Relaxed structures: Fm-3m CdF2(111) on P42/mnm SnO2(100)

5 cells of CdF2(111) on 4 of SnO2(100), with [1-21] along [001]; the film is strained by +0.0% and −2.7% in the plane and +2.0% along its normal. The learned potential PET-MAD placed the film on the substrate, for up to three pairs of terminations. DFT then relaxed up to 6 Å on each side of the interface, with the rest of the substrate held and the rest of the film rigid, and the same atoms of each slab alone.

The interface (30 Cd, 60 F, 64 O and 32 Sn atoms), relaxed in r2SCAN+rVV10:
186
Lattice="-6.4097 0 0 -3.2048 -9.5039 0 0 0 50.4" pbc="T T F"
O -6.411 -7.779 6.58
O -3.206 -7.779 6.58
O -6.411 -3.027 6.58
O -3.206 -3.027 6.58
Sn -8.013 -7.183 7.614
Sn -4.808 -7.183 7.614
Sn -4.808 -2.431 7.614
Sn -1.603 -2.431 7.614
O -6.41 -6.079 8.473
O -3.205 -6.079 8.473
O -6.41 -1.327 8.473
O -3.205 -1.327 8.473
O -8.013 -8.531 9.131
O -4.809 -8.531 9.131
O -4.809 -3.779 9.131
O -1.604 -3.779 9.131
Sn -6.411 -9.499 10.016
Sn -3.206 -9.499 10.016
Sn -6.411 -4.747 10.016
Sn -3.206 -4.747 10.016
O -8.013 -5.681 10.923
O -4.809 -5.681 10.923
O -4.809 -0.93 10.923
O -1.604 -0.93 10.923
O -6.41 -8.053 11.475
O -3.205 -8.053 11.475
O -6.41 -3.301 11.475
O -3.205 -3.301 11.475
Sn -8.012 -7.128 12.388
Sn -4.807 -7.128 12.388
Sn -4.807 -2.376 12.388
Sn -1.602 -2.376 12.388
O -6.41 -6.204 13.311
O -3.205 -6.204 13.311
O -6.41 -1.452 13.311
O -3.205 -1.452 13.311
O -8.012 -8.58 13.84
O -4.807 -8.58 13.84
O -4.807 -3.828 13.84
O -1.602 -3.828 13.84
Sn -6.41 -4.752 14.764
Sn -3.205 -4.752 14.764
Sn -3.205 0 14.764
Sn 0 0 14.764
O -8.012 -5.676 15.687
O -4.807 -5.676 15.687
O -4.807 -0.923 15.687
O -1.602 -0.923 15.687
O -6.41 -8.052 16.216
O -3.205 -8.052 16.216
O -6.41 -3.3 16.216
O -3.205 -3.3 16.216
Sn -8.012 -7.128 17.14
Sn -4.807 -7.128 17.14
Sn -4.807 -2.376 17.14
Sn -1.602 -2.376 17.14
O -6.41 -6.204 18.063
O -3.205 -6.204 18.063
O -6.41 -1.452 18.063
O -3.205 -1.452 18.063
O -8.012 -8.58 18.592
O -4.807 -8.58 18.592
O -4.807 -3.828 18.592
O -1.602 -3.828 18.592
Sn -6.41 -4.752 19.516
Sn -3.205 -4.752 19.516
Sn -3.205 0 19.516
Sn 0 0 19.516
O -8.008 -5.673 20.441
O -4.809 -5.676 20.432
O -4.806 -0.919 20.44
O -1.605 -0.916 20.44
O -6.41 -3.275 20.938
O -6.408 -8.061 20.972
O -3.203 -8.052 20.96
O -3.204 -3.303 20.973
Sn -8.004 -7.13 21.891
Sn -4.807 -7.134 21.879
Sn -4.817 -2.371 21.885
Sn -1.598 -2.374 21.88
O -6.393 -6.211 22.819
O -3.205 -6.197 22.768
O -6.42 -1.438 22.82
O -3.207 -1.448 22.809
O -8.046 -8.567 23.344
O -4.833 -3.821 23.31
O -4.808 -8.556 23.368
O -1.547 -3.776 23.354
Sn -3.183 -4.747 24.181
Sn -6.373 -4.783 24.31
Sn -3.233 -0.014 24.251
Sn -0.03 -0.009 24.28
O -8.021 -5.59 25.153
O -4.837 -0.856 25.227
O -4.724 -5.543 25.275
O -1.655 -0.759 25.342
F -3.273 -3.225 25.548
F -6.466 -7.974 25.607
F -3.121 -8.18 25.928
F -6.34 -3.409 25.976
Cd -1.739 -2.375 26.936
Cd -8.024 -6.48 27.095
Cd -4.997 -8.028 27.248
Cd -4.474 -4.473 27.237
Cd -5.08 -0.603 27.316
F -6.028 -5.994 27.763
F -2.189 -4.365 27.771
F -3.88 -2.331 27.945
F -0.79 -0.544 27.933
F -7.16 -8.389 28.054
F -3.576 -6.578 28.061
F -4.918 -4.329 29.463
F -1.606 -2.504 29.504
F -4.938 -8.225 29.585
F -4.995 -0.639 29.593
F -8.031 -6.296 29.672
Cd -3.809 -6.301 30.343
Cd -7.044 -4.411 30.334
Cd -3.805 -2.509 30.328
Cd -7.048 -8.186 30.394
Cd -0.673 -0.622 30.392
F -2.793 -4.38 31.143
F -2.79 -8.22 31.166
F -5.906 -6.265 31.171
F -5.962 -2.544 31.175
F -2.81 -0.623 31.151
F -7.005 -8.21 32.71
F -3.8 -6.309 32.71
F -7.005 -4.409 32.71
F -3.8 -2.508 32.71
F -0.595 -0.607 32.71
Cd -9.149 -8.211 33.513
Cd -5.945 -6.31 33.513
Cd -2.74 -4.409 33.513
Cd -5.945 -2.508 33.513
Cd -2.74 -0.608 33.513
F -4.884 -8.211 34.315
F -8.089 -6.31 34.315
F -4.884 -4.409 34.315
F -1.679 -2.508 34.315
F -4.884 -0.608 34.315
F -9.142 -8.21 35.878
F -5.937 -6.309 35.878
F -2.732 -4.409 35.878
F -5.937 -2.508 35.878
F -2.732 -0.607 35.878
Cd -4.876 -8.211 36.681
Cd -8.081 -6.31 36.681
Cd -4.876 -4.409 36.681
Cd -1.672 -2.508 36.681
Cd -4.876 -0.608 36.681
F -7.02 -8.211 37.484
F -3.816 -6.31 37.484
F -7.02 -4.409 37.484
F -3.816 -2.508 37.484
F -0.611 -0.608 37.484
F -4.849 -8.211 39.029
F -8.054 -6.31 39.029
F -4.849 -4.409 39.029
F -1.645 -2.508 39.029
F -4.849 -0.608 39.029
Cd -6.989 -8.212 39.834
Cd -3.785 -6.311 39.834
Cd -6.989 -4.41 39.834
Cd -3.785 -2.509 39.834
Cd -0.58 -0.608 39.834
F -9.13 -8.211 40.621
F -5.926 -6.31 40.621
F -2.721 -4.409 40.621
F -5.926 -2.509 40.621
F -2.721 -0.608 40.621
F -6.963 -8.21 42.169
F -3.758 -6.309 42.169
F -6.963 -4.408 42.169
F -3.758 -2.507 42.169
F -0.553 -0.606 42.169
Cd -9.099 -8.21 42.99
Cd -5.895 -6.309 42.99
Cd -2.69 -4.408 42.99
Cd -5.895 -2.507 42.99
Cd -2.69 -0.606 42.99
F -4.819 -8.208 43.803
F -8.024 -6.308 43.803
F -4.819 -4.407 43.803
F -1.615 -2.506 43.803
F -4.819 -0.605 43.803

The strained slab of Fm-3m CdF2(111) alone (30 Cd and 60 F atoms), relaxed in r2SCAN+rVV10:
90
Lattice="-6.4097 0 0 -3.2048 -9.5039 0 0 0 30.72" pbc="T T F"
F -2.792 -8.214 6.663
F -5.998 -6.313 6.664
F -2.793 -4.412 6.664
F -5.997 -2.511 6.663
F -2.792 -0.61 6.663
Cd -4.921 -8.214 7.477
Cd -8.127 -6.313 7.476
Cd -4.922 -4.412 7.476
Cd -1.717 -2.511 7.476
Cd -4.921 -0.611 7.477
F -7.063 -8.214 8.275
F -3.858 -6.312 8.275
F -7.063 -4.413 8.275
F -3.857 -2.512 8.275
F -0.653 -0.611 8.275
F -4.894 -8.214 9.827
F -8.098 -6.313 9.827
F -4.893 -4.413 9.827
F -1.689 -2.512 9.827
F -4.893 -0.611 9.827
Cd -7.035 -8.214 10.628
Cd -3.83 -6.314 10.628
Cd -7.035 -4.413 10.628
Cd -3.83 -2.512 10.628
Cd -0.625 -0.611 10.628
F -9.177 -8.215 11.426
F -5.971 -6.314 11.425
F -2.766 -4.413 11.425
F -5.971 -2.512 11.426
F -2.766 -0.611 11.426
F -7.006 -8.214 12.975
F -3.801 -6.314 12.975
F -7.006 -4.413 12.975
F -3.801 -2.512 12.975
F -0.596 -0.611 12.975
Cd -9.15 -8.215 13.778
Cd -5.946 -6.314 13.778
Cd -2.741 -4.413 13.778
Cd -5.946 -2.513 13.778
Cd -2.741 -0.612 13.778
F -4.885 -8.215 14.581
F -8.089 -6.314 14.581
F -4.885 -4.413 14.581
F -1.68 -2.513 14.581
F -4.885 -0.612 14.581
F -9.142 -8.214 16.143
F -5.938 -6.314 16.143
F -2.733 -4.413 16.143
F -5.938 -2.512 16.143
F -2.733 -0.611 16.143
Cd -4.877 -8.215 16.946
Cd -8.082 -6.314 16.946
Cd -4.877 -4.413 16.946
Cd -1.673 -2.513 16.946
Cd -4.877 -0.612 16.946
F -7.021 -8.215 17.749
F -3.816 -6.314 17.749
F -7.021 -4.413 17.749
F -3.816 -2.513 17.749
F -0.612 -0.612 17.749
F -4.85 -8.215 19.295
F -8.055 -6.314 19.295
F -4.85 -4.413 19.295
F -1.645 -2.513 19.295
F -4.85 -0.612 19.295
Cd -6.99 -8.216 20.099
Cd -3.785 -6.315 20.099
Cd -6.99 -4.414 20.099
Cd -3.785 -2.513 20.099
Cd -0.581 -0.613 20.099
F -9.131 -8.215 20.886
F -5.926 -6.314 20.886
F -2.722 -4.414 20.886
F -5.926 -2.513 20.886
F -2.722 -0.612 20.886
F -6.963 -8.214 22.434
F -3.759 -6.313 22.434
F -6.963 -4.412 22.434
F -3.759 -2.511 22.434
F -0.554 -0.611 22.434
Cd -9.1 -8.214 23.255
Cd -5.896 -6.313 23.255
Cd -2.691 -4.412 23.255
Cd -5.896 -2.511 23.255
Cd -2.691 -0.611 23.255
F -4.82 -8.213 24.068
F -8.025 -6.312 24.068
F -4.82 -4.411 24.068
F -1.615 -2.51 24.068
F -4.82 -0.609 24.068
